Relaxed surfaces of AsP (Fm-3m)

Miller indices refer to the conventional cell with roughly a = 5.2 Å. A slab's termination, or an adsorbate's site, needn't be the most stable one. Unless it was free, the lattice is the bulk crystal's, which may come from another functional.

A (311) slab (10 As and 10 P atoms), relaxed in r2SCAN with the first 8 atoms held:
20
Lattice="3.6567 0 0 -1.8284 6.064 0 0 0 28.6928" pbc="T T F"
P 1.828 4.961 11.618
As 1.828 0.551 12.397
P 0 2.205 13.177
As 1.828 3.859 13.957
P 0 5.513 14.736
As 0 1.103 15.516
P 1.828 2.756 16.295
As 0 4.41 17.075
P 0 0.782 6.896
As 1.828 2.217 7.428
P 0 4.361 8.433
As 1.828 5.772 9.031
P 1.828 1.728 9.856
As 0 3.195 10.495
P 0 0.127 18.239
As 1.828 1.605 18.847
P 0 3.603 19.685
As 1.828 5.016 20.301
P 1.828 1.082 21.29
As 0 2.511 21.828
